Relaxed structures: R-3 TiNb3O6(10-11) on I-42d CuInS2(110)

1 cell of TiNb3O6(10-11) on 1 of CuInS2(110), with [1-10-1] along [1-11]; the film is strained by +4.5% and −1.6% in the plane and −0.8% along its normal. The learned potential PET-MAD placed the film on the substrate, for up to three pairs of terminations. DFT then relaxed up to 6 Å on each side of the interface, with the rest of the substrate held and the rest of the film rigid, and the same atoms of each slab alone.

The interface (12 Cu, 12 In, 24 Nb, 48 O, 24 S and 8 Ti atoms), relaxed in r2SCAN+rVV10:
128
Lattice="6.7768 0 0 -2.3177 6.3681 0 0 0 60.48" pbc="T T F"
S 1.046 3.769 6.841
S 5.702 0.843 6.965
Cu -0.854 2.984 7.641
In 1.35 5.997 7.573
Cu 2.058 3.312 8.823
S 4.342 3.916 8.91
In 0.067 0.03 8.99
S 2.329 0.976 9.13
S 1.138 4.064 10.815
In 5.593 3.179 10.925
Cu 1.089 6.367 10.925
S 5.591 0.704 11.05
S 2.187 0.704 12.761
Cu 0 0 12.874
In 2.23 3.184 12.874
S 4.546 4.072 12.987
S 5.705 0.888 14.705
In 3.388 0 14.818
Cu -1.159 3.184 14.818
S 1.028 3.888 14.93
S 4.416 3.888 16.648
In 0 0 16.761
Cu 2.23 3.184 16.761
S 2.316 0.888 16.874
S 1.157 4.072 18.592
Cu 3.388 0 18.705
In -1.159 3.184 18.705
S 5.575 0.704 18.818
S 2.187 0.704 20.535
Cu 0 0 20.648
In 2.23 3.184 20.648
S 4.546 4.072 20.761
S 5.705 0.888 22.479
In 3.388 0 22.592
Cu -1.159 3.184 22.592
S 1.028 3.888 22.705
S 4.397 3.876 24.394
In 4.457 6.351 24.529
S 2.301 0.908 24.648
Cu 2.207 3.202 24.554
S 1.099 4.134 26.342
In 5.589 3.148 26.444
Cu 3.279 0.062 26.562
S 5.541 0.673 26.587
Cu -1.927 6.225 27.893
S 2.282 0.894 28.444
In 2.251 3.39 28.391
S 4.615 4.05 28.493
O 1.331 4.43 30.034
O -1.562 5.804 30.65
Nb 0.514 6.197 30.802
O 4.791 0.499 31.046
Ti -0.201 0.991 31.267
O 1.826 1.597 31.505
O -0.582 2.851 31.623
Nb 1.272 3.721 31.912
Nb -1.34 4.652 32.304
O 3.229 4.23 32.459
O 0.021 0.253 32.993
Nb 2.302 6.094 33.026
Nb 2.038 0.739 33.409
O 3.897 1.562 33.71
O 1.465 2.851 33.908
Ti 3.457 3.311 34.316
O 5.23 3.956 34.264
Nb 0.412 4.585 34.47
O 2.445 5.144 34.841
O -0.347 6.367 35.306
O 3.29 2.972 36.155
O 0.492 4.201 36.634
Nb 2.549 4.75 36.998
Ti -0.515 6.052 37.148
O 4.491 5.427 37.205
O 3.825 0.119 37.568
O 1.408 1.433 37.758
Nb 3.291 2.26 38.069
Nb 0.649 3.244 38.444
O 5.24 2.78 38.589
O -0.27 5.134 39.012
Nb 4.322 4.669 39.155
Nb 1.683 5.652 39.523
O 5.886 0.12 39.835
O 3.458 1.423 40.021
Ti 5.484 1.863 40.445
O 0.477 2.494 40.392
Nb 2.42 3.162 40.599
O 4.47 3.705 40.964
O 1.683 4.945 41.44
O 5.321 1.55 42.289
O 2.523 2.779 42.768
Nb 4.58 3.328 43.132
O -0.255 4.005 43.34
Ti 1.516 4.63 43.282
O 3.538 5.066 43.702
O 3.439 0.011 43.892
Nb 5.322 0.838 44.203
Nb 2.68 1.822 44.578
O 0.494 1.358 44.723
O 1.76 3.712 45.147
Nb -0.424 3.247 45.289
Nb 3.713 4.23 45.657
O -1.178 5.066 45.969
O 5.489 0.001 46.155
O 2.508 1.073 46.526
Ti 0.738 0.441 46.579
Nb 4.451 1.74 46.734
O -0.276 2.283 47.098
O 3.714 3.523 47.575
O 0.575 0.128 48.423
O 4.551 1.337 48.89
Nb -0.188 1.902 49.287
Ti 3.553 3.162 49.41
O 1.772 2.52 49.514
O -1.241 3.617 49.845
O 3.093 4.902 50.008
Nb -1.835 5.745 50.311
Nb 4.718 0.369 50.688
O 0.182 6.27 50.762
O 3.772 2.234 51.294
Nb 1.542 1.811 51.452
Nb 5.687 2.746 51.898
O 0.775 3.621 52.156
O -1.607 4.851 52.283
Ti 0.365 5.509 52.453
O 2.186 5.927 52.647
Nb 6.448 0.286 52.875
O 1.759 0.649 53.203
O 5.738 1.919 53.651

The strained slab of R-3 TiNb3O6(10-11) alone (24 Nb, 48 O and 8 Ti atoms), relaxed in r2SCAN+rVV10:
80
Lattice="6.7768 0 0 -2.3177 6.3681 0 0 0 38.4" pbc="T T F"
O 1.217 4.57 7.423
O -1.573 5.856 7.899
Nb 0.505 6.203 8.185
O 4.772 0.543 8.421
Ti -0.206 1.029 8.616
O 1.758 1.649 8.807
O -0.627 2.889 8.922
Nb 1.237 3.768 9.198
Nb -1.383 4.697 9.625
O 3.19 4.256 9.792
O -0.013 0.267 10.314
Nb 2.252 6.115 10.373
Nb 1.999 0.765 10.757
O 3.857 1.581 11.059
O 1.435 2.863 11.251
Ti 3.402 3.328 11.647
O 5.192 3.971 11.566
Nb 0.366 4.597 11.796
O 2.399 5.161 12.181
O 1.929 0.012 12.64
O 3.249 2.985 13.489
O 0.451 4.215 13.968
Nb 2.508 4.763 14.332
O 4.45 5.44 14.539
Ti -0.556 6.065 14.482
O 3.784 0.133 14.902
O 1.367 1.446 15.092
Nb 3.25 2.273 15.403
Nb 0.608 3.257 15.778
O 5.199 2.793 15.923
O -0.311 5.147 16.346
Nb 4.281 4.683 16.489
Nb 1.642 5.665 16.857
O 5.845 0.133 17.169
O 3.417 1.437 17.355
O 0.436 2.507 17.726
Ti 5.443 1.876 17.779
Nb 2.379 3.175 17.933
O 4.429 3.718 18.298
O 1.642 4.958 18.774
O 5.28 1.563 19.623
O 2.482 2.792 20.102
Nb 4.539 3.341 20.466
Ti 1.475 4.643 20.616
O -0.296 4.018 20.673
O 3.497 5.079 21.036
O 3.398 0.024 21.226
Nb 5.281 0.851 21.537
Nb 2.639 1.835 21.912
O 0.453 1.371 22.057
O 1.719 3.725 22.48
Nb -0.465 3.261 22.623
Nb 3.672 4.243 22.991
O -1.219 5.079 23.303
O 5.448 0.015 23.489
Ti 0.697 0.454 23.913
O 2.467 1.086 23.86
Nb 4.41 1.753 24.067
O -0.317 2.296 24.432
O 3.673 3.536 24.908
O 0.534 0.141 25.757
O 4.51 1.351 26.224
Nb -0.229 1.915 26.621
Ti 3.512 3.175 26.744
O 1.731 2.533 26.848
O -1.282 3.631 27.179
O 3.052 4.915 27.341
Nb -1.876 5.758 27.645
Nb 4.677 0.383 28.022
O 0.141 6.283 28.096
O 3.731 2.247 28.628
Nb 1.501 1.824 28.785
Nb 5.646 2.759 29.232
O 0.734 3.634 29.49
O -1.648 4.864 29.617
Ti 0.324 5.522 29.787
O 2.145 5.94 29.98
Nb 6.407 0.299 30.209
O 1.718 0.662 30.537
O 5.697 1.932 30.984
